Relaxed surfaces of Mo5P6 (P-6m2)

Miller indices refer to the conventional cell with roughly a = 3.3 Å, c = 17.7 Å. A slab's termination, or an adsorbate's site, needn't be the most stable one. Unless it was free, the lattice is the bulk crystal's, which may come from another functional.

A (0001) slab (5 Mo and 6 P atoms), relaxed in r2SCAN:
11
Lattice="3.2619 0 0 -1.6309 2.8249 0 0 0 30.1956" pbc="T T F"
P 0 1.883 7.215
Mo 0 0 8.758
P 0 1.883 10.382
Mo 0 0 11.944
P 0 1.883 13.523
Mo 0 0 15.098
P 0 1.883 16.673
Mo 0 0 18.252
P 0 1.883 19.813
Mo 0 0 21.437
P 0 1.883 22.981

A (10-12) slab (20 Mo and 24 P atoms), relaxed in r2SCAN with the first 16 atoms held:
44
Lattice="3.2619 0 0 0 18.6532 0 0 0 24.9943" pbc="T T F"
P 1.631 2.523 10.583
Mo 1.631 16.086 10.942
P 0 14.289 11.359
P 1.631 5.445 11.512
Mo 0 9.204 11.719
Mo 1.631 0.453 11.902
P 1.631 7.505 12.167
P 0 17.314 12.32
Mo 0 12.211 12.674
Mo 1.631 3.46 12.857
P 1.631 10.426 13.095
P 0 1.667 13.276
Mo 0 15.231 13.634
P 1.631 13.433 14.051
P 0 4.589 14.204
Mo 1.631 8.348 14.411
Mo 0 13.793 7.544
Mo 1.631 4.948 7.609
P 1.631 12.005 7.702
P 0 3.172 7.859
Mo 0 16.817 8.549
P 1.631 15.112 8.625
P 0 6.257 8.751
Mo 1.631 10.077 9.159
Mo 0 1.272 9.363
P 0 8.348 9.384
P 1.631 18.203 9.587
Mo 1.631 13.078 9.974
Mo 0 4.318 10.135
P 0 11.293 10.424
Mo 0 18.272 14.604
P 0 6.654 14.795
P 1.631 16.475 14.948
Mo 1.631 11.381 15.343
Mo 0 2.636 15.568
P 0 9.59 15.931
P 1.631 0.859 16.114
Mo 1.631 14.385 16.236
P 0 12.577 16.769
Mo 0 7.411 16.945
P 1.631 3.711 16.995
Mo 1.631 17.36 17.079
P 1.631 5.834 17.342
P 0 15.757 17.567

A (10-13) slab (25 Mo and 30 P atoms), relaxed in r2SCAN with the first 22 atoms held:
55
Lattice="3.2619 0 0 1.6309 19.6937 0 0 0 26.484" pbc="T T F"
Mo 3.262 7.907 11.032
P 1.631 6.163 11.244
Mo 1.631 14.831 11.203
Mo 1.631 2.062 11.375
P 3.262 12.994 11.371
P 3.262 0.229 11.544
Mo 3.262 10.755 12.39
P 1.631 8.93 12.563
Mo 1.631 17.691 12.567
P 3.262 15.859 12.736
P 3.262 2.996 12.863
Mo 1.631 6.692 13.582
P 3.262 4.947 13.793
Mo 3.262 13.616 13.753
Mo 3.262 0.846 13.925
P 1.631 11.778 13.92
P 3.262 18.707 14.094
Mo 1.631 9.54 14.94
P 3.262 7.714 15.113
Mo 3.262 16.476 15.117
P 1.631 14.643 15.286
P 1.631 1.78 15.413
P 1.631 11.214 7.435
Mo 3.262 13.014 7.55
P 3.262 18.104 7.613
Mo 3.262 0.224 7.706
P 3.262 5.316 7.675
P 3.262 7.285 8.614
Mo 1.631 9.077 8.624
P 1.631 14.237 8.767
Mo 3.262 15.976 8.829
P 1.631 1.458 8.912
Mo 3.262 3.264 8.903
Mo 1.631 11.985 9.812
P 3.262 10.144 10.021
Mo 3.262 18.913 9.989
P 1.631 17.084 10.216
P 1.631 4.208 10.321
Mo 3.262 5.507 16.125
P 1.631 3.757 16.3
Mo 1.631 12.42 16.269
P 3.262 10.586 16.414
Mo 3.262 19.347 16.503
P 1.631 17.494 16.615
Mo 3.262 8.37 17.456
Mo 1.631 15.266 17.633
P 1.631 6.535 17.781
P 3.262 13.439 17.896
P 3.262 0.612 18.087
Mo 1.631 4.254 18.528
Mo 3.262 11.193 18.65
P 3.262 2.668 18.807
Mo 1.631 18.067 18.841
P 1.631 9.542 18.953
P 3.262 16.424 19.154

A (10-10) slab (20 Mo and 24 P atoms), relaxed in r2SCAN with the first 22 atoms held:
44
Lattice="3.2619 0 0 0 17.777 0 0 0 23.9963" pbc="T T F"
Mo 1.631 0 10.115
Mo 1.631 3.169 10.115
Mo 1.631 6.324 10.115
Mo 1.631 11.453 10.115
Mo 1.631 14.608 10.115
P 0 1.587 11.057
P 0 4.742 11.057
P 0 7.808 11.057
P 0 9.969 11.057
P 0 13.035 11.057
P 0 16.19 11.057
Mo 0 0 12.94
Mo 0 3.169 12.94
Mo 0 6.324 12.94
Mo 0 11.453 12.94
Mo 0 14.608 12.94
P 1.631 1.587 13.881
P 1.631 4.742 13.881
P 1.631 7.808 13.881
P 1.631 9.969 13.881
P 1.631 13.035 13.881
P 1.631 16.19 13.881
Mo 0 6.266 7.479
Mo 0 11.511 7.479
Mo 0 0 7.58
Mo 0 3.137 7.577
Mo 0 14.64 7.577
P 1.631 1.574 8.208
P 1.631 4.728 8.2
P 1.631 7.82 8.203
P 1.631 9.957 8.203
P 1.631 13.049 8.2
P 1.631 16.203 8.208
Mo 1.631 0 15.7
Mo 1.631 3.175 15.711
Mo 1.631 6.311 15.743
Mo 1.631 11.466 15.743
Mo 1.631 14.602 15.711
P 0 7.843 16.63
P 0 9.935 16.63
P 0 1.588 16.735
P 0 16.189 16.735
P 0 4.708 16.793
P 0 13.069 16.793

A (20-23) slab (40 Mo and 48 P atoms), relaxed in r2SCAN with the first 42 atoms held:
88
Lattice="3.2619 0 0 1.6309 36.5501 0 0 0 27.4251" pbc="T T F"
P 3.262 0.67 11.322
Mo 1.631 29.088 11.319
Mo 3.262 17.293 11.412
P 3.262 25.324 11.39
Mo 1.631 5.497 11.504
P 3.262 27.427 11.891
P 1.631 15.531 11.96
P 3.262 3.74 12.053
Mo 3.262 20.375 12.147
Mo 1.631 32.158 12.051
P 3.262 30.409 12.602
Mo 1.631 10.486 12.693
P 1.631 18.618 12.696
P 3.262 6.722 12.764
Mo 1.631 35.24 12.786
Mo 3.262 23.444 12.878
P 3.262 8.824 13.265
P 3.262 33.478 13.334
Mo 1.631 13.555 13.425
P 1.631 21.687 13.427
Mo 3.262 1.772 13.52
P 3.262 11.806 13.976
P 1.631 0.015 14.07
P 1.631 24.669 14.138
Mo 3.262 28.433 14.067
Mo 1.631 16.638 14.16
Mo 3.262 4.842 14.252
P 1.631 26.772 14.639
P 3.262 14.876 14.708
P 1.631 3.085 14.801
Mo 3.262 31.503 14.799
Mo 1.631 19.72 14.894
Mo 3.262 9.831 15.441
P 3.262 17.963 15.444
P 1.631 29.754 15.35
P 1.631 6.067 15.512
Mo 3.262 34.585 15.534
Mo 1.631 22.789 15.626
P 1.631 8.169 16.013
P 1.631 32.823 16.082
Mo 3.262 12.9 16.173
P 3.262 21.032 16.175
Mo 1.631 36.36 7.58
P 3.262 34.591 7.877
Mo 3.261 2.913 8.309
P 1.631 1.224 8.516
Mo 3.262 6.023 8.929
Mo 1.631 17.78 8.956
P 3.262 16.004 9.225
P 1.631 4.359 9.253
Mo 3.262 32.764 9.495
Mo 1.631 20.882 9.687
P 1.631 30.998 9.8
P 3.262 19.198 9.899
P 1.631 7.388 9.98
Mo 3.262 35.862 10.047
Mo 3.262 11.161 10.147
Mo 1.631 23.977 10.321
P 1.631 9.476 10.485
P 3.262 22.31 10.636
P 1.631 34.114 10.62
Mo 1.631 2.407 10.741
Mo 3.262 14.197 10.845
P 1.631 12.507 11.196
Mo 1.631 1.127 16.219
P 1.631 11.159 16.67
Mo 1.631 27.79 16.791
Mo 3.262 16.016 16.883
P 3.262 23.985 16.906
P 1.631 35.922 16.897
Mo 1.631 4.168 16.973
P 3.262 26.121 17.282
Mo 1.631 30.808 17.403
P 3.262 2.382 17.626
P 1.631 14.263 17.566
Mo 3.262 19.088 17.595
Mo 1.631 9.155 18.153
P 1.631 17.331 18.247
P 3.262 29.254 18.249
P 3.261 5.401 18.265
Mo 3.262 22.123 18.37
P 3.262 7.479 18.633
Mo 1.631 12.185 18.738
P 1.631 20.351 19.005
P 3.262 10.672 19.437
Mo 3.262 27.06 19.352
P 1.63 23.344 19.725
P 1.631 25.496 19.864

A (10-11) slab (20 Mo and 24 P atoms), relaxed in r2SCAN with the first 16 atoms held:
44
Lattice="3.2619 0 0 1.6309 18.0001 0 0 0 25.9252" pbc="T T F"
Mo 1.631 5.802 11.072
P 3.262 0.976 11.259
P 3.262 4.092 11.754
Mo 1.631 10.868 11.877
P 3.262 7.12 12.235
Mo 1.631 13.984 12.372
P 3.262 9.255 12.574
Mo 1.631 17.113 12.87
P 3.262 12.282 13.055
Mo 3.262 2.243 13.367
P 3.262 15.398 13.551
Mo 3.262 5.359 13.862
P 1.631 0.533 14.049
P 1.631 3.649 14.544
Mo 3.262 10.424 14.667
P 1.631 6.677 15.025
Mo 1.631 17.841 7.583
P 3.262 16.097 8.012
Mo 3.262 2.995 8.074
P 1.631 1.328 8.412
Mo 3.262 6.137 8.466
P 1.631 4.5 8.914
Mo 3.262 11.353 9.291
P 1.631 7.575 9.413
P 1.631 9.697 9.752
Mo 3.262 14.437 9.777
Mo 3.262 17.547 10.081
P 1.631 12.776 10.229
Mo 1.631 2.673 10.547
P 1.631 15.869 10.798
Mo 3.262 13.564 15.156
P 1.631 8.816 15.381
Mo 3.262 16.71 15.633
P 1.631 11.855 15.784
Mo 1.631 1.82 16.106
P 1.631 15.02 16.446
Mo 1.631 4.904 16.628
P 3.262 0.12 16.901
P 3.262 3.172 17.417
Mo 1.631 9.972 17.426
P 3.262 6.239 17.814
Mo 1.631 13.036 17.768
P 3.262 8.336 18.035
P 3.262 11.583 18.586

A (20-23) slab (40 Mo and 48 P atoms), relaxed in r2SCAN with the first 33 atoms held:
88
Lattice="3.2619 0 0 1.6309 36.5501 0 0 0 26.3055" pbc="T T F"
P 3.262 11.806 11.321
P 1.631 0.015 11.414
Mo 3.262 28.433 11.412
Mo 1.631 16.638 11.504
P 1.631 24.669 11.483
Mo 3.262 4.842 11.597
P 1.631 26.772 11.984
P 1.631 3.085 12.146
P 3.262 14.876 12.052
Mo 3.262 31.503 12.143
Mo 1.631 19.72 12.239
P 1.631 29.754 12.695
Mo 3.262 9.831 12.786
P 3.262 17.963 12.788
P 1.631 6.067 12.857
Mo 3.262 34.585 12.878
Mo 1.631 22.789 12.971
P 1.631 8.169 13.358
P 1.631 32.823 13.426
Mo 3.262 12.9 13.517
P 3.262 21.032 13.52
Mo 1.631 1.117 13.613
P 1.631 11.151 14.069
P 3.262 24.014 14.231
Mo 1.631 27.778 14.16
P 1.631 35.911 14.162
Mo 1.631 4.187 14.344
Mo 3.262 15.983 14.252
P 3.262 26.117 14.732
P 1.631 14.221 14.8
P 3.262 2.43 14.894
Mo 1.631 30.848 14.891
Mo 3.262 19.065 14.987
P 1.63 7.204 7.26
Mo 3.263 11.036 7.504
Mo 3.262 35.729 7.65
P 1.632 9.288 7.819
P 1.631 33.951 7.959
Mo 3.263 14.147 8.288
Mo 1.631 2.32 8.386
P 1.632 12.441 8.493
P 3.262 0.605 8.604
P 3.26 25.196 8.641
Mo 1.631 5.505 8.911
Mo 1.632 29.019 8.922
Mo 3.262 17.226 9.041
P 3.263 27.277 9.223
P 3.262 3.769 9.328
P 1.632 15.544 9.261
Mo 1.631 32.143 9.581
Mo 3.262 20.326 9.756
P 3.262 30.436 9.898
Mo 1.631 10.459 9.977
P 1.631 18.633 10.012
P 3.262 6.72 10.116
Mo 1.631 35.236 10.122
Mo 3.262 23.483 10.27
P 3.262 8.818 10.604
Mo 1.631 13.55 10.728
P 1.631 21.743 10.724
P 3.262 33.496 10.713
Mo 3.262 1.775 10.827
P 3.262 29.113 15.378
Mo 1.632 9.209 15.523
P 1.631 17.293 15.521
P 3.262 5.496 15.633
Mo 1.631 33.956 15.591
Mo 3.262 22.152 15.737
P 3.261 7.575 16.201
Mo 1.631 12.252 16.211
P 1.631 20.357 16.225
Mo 3.262 0.453 16.3
P 3.262 32.209 16.287
Mo 3.262 3.477 16.92
P 3.263 10.502 16.924
Mo 1.631 15.324 16.924
Mo 3.262 27.134 16.876
P 3.262 35.248 16.942
P 1.631 23.429 17.044
Mo 3.262 30.143 17.446
P 1.631 1.933 17.549
P 1.631 25.52 17.512
P 3.262 13.523 17.571
Mo 1.631 18.379 17.657
P 1.631 28.631 18.138
P 3.262 16.625 18.263
Mo 1.631 21.391 18.271
P 3.261 19.857 18.912

A (20-21) slab (40 Mo and 48 P atoms), relaxed in r2SCAN with the first 35 atoms held:
88
Lattice="3.2619 0 0 1.6309 35.6661 0 0 0 26.4071" pbc="T T F"
Mo 1.631 11.193 11.013
P 3.262 1.284 11.17
Mo 1.631 14.339 11.263
P 3.262 4.429 11.42
Mo 1.631 17.497 11.514
P 3.262 7.485 11.663
P 3.262 9.64 11.834
Mo 1.631 20.656 11.765
Mo 1.631 23.802 12.015
P 3.262 12.696 12.077
P 3.262 15.841 12.327
Mo 1.631 28.914 12.421
P 3.262 19.005 12.578
Mo 1.631 32.06 12.671
P 3.262 22.15 12.828
Mo 1.631 35.219 12.922
P 3.262 25.206 13.071
Mo 3.262 2.711 13.173
P 3.262 27.361 13.242
Mo 3.262 5.857 13.423
P 3.262 30.417 13.485
P 3.262 33.562 13.735
Mo 3.262 10.97 13.829
P 1.631 1.06 13.986
Mo 3.262 14.115 14.079
P 1.631 4.205 14.236
Mo 3.262 17.274 14.33
P 1.631 7.261 14.479
Mo 3.262 20.432 14.581
P 1.631 9.416 14.65
Mo 3.262 23.578 14.831
P 1.631 12.472 14.893
P 1.631 15.617 15.143
Mo 3.262 28.691 15.237
P 1.631 18.781 15.394
Mo 1.631 35.526 7.594
Mo 3.262 3.04 7.826
Mo 3.262 6.204 7.969
P 3.262 33.823 8.158
P 1.631 1.407 8.303
Mo 3.262 11.464 8.381
P 1.631 4.604 8.536
Mo 3.262 14.573 8.735
P 1.631 7.725 8.783
P 1.631 9.858 8.981
Mo 3.262 17.699 8.989
P 1.631 12.937 9.231
Mo 3.262 20.826 9.232
Mo 3.262 23.955 9.385
P 1.631 16.08 9.489
P 1.631 19.219 9.738
Mo 3.262 29.199 9.811
P 1.631 22.363 9.979
Mo 3.262 32.308 10.048
Mo 3.262 35.433 10.108
P 1.631 25.448 10.228
Mo 1.631 2.92 10.321
P 1.631 27.584 10.394
Mo 1.631 6.088 10.561
P 1.631 30.691 10.629
P 1.631 33.815 10.954
Mo 3.262 31.858 15.479
P 1.631 21.923 15.631
Mo 3.262 35.034 15.71
Mo 1.631 2.508 15.938
P 1.631 24.959 15.927
P 1.631 27.132 16.076
Mo 1.631 5.628 16.217
P 1.631 30.201 16.238
Mo 1.631 10.763 16.625
P 1.631 33.409 16.652
Mo 1.631 13.888 16.84
P 3.262 0.867 16.862
P 3.262 3.943 17.142
Mo 1.631 17.051 17.08
P 3.262 7.086 17.213
Mo 1.631 20.211 17.34
P 3.262 9.167 17.396
Mo 1.631 23.314 17.637
P 3.262 12.273 17.799
P 3.262 15.389 17.988
Mo 1.631 28.443 18.023
Mo 1.631 31.53 18.124
P 3.262 18.558 18.234
P 3.262 21.658 18.548
P 3.262 24.738 18.729
P 3.262 26.855 18.753
P 3.262 30.145 19.049
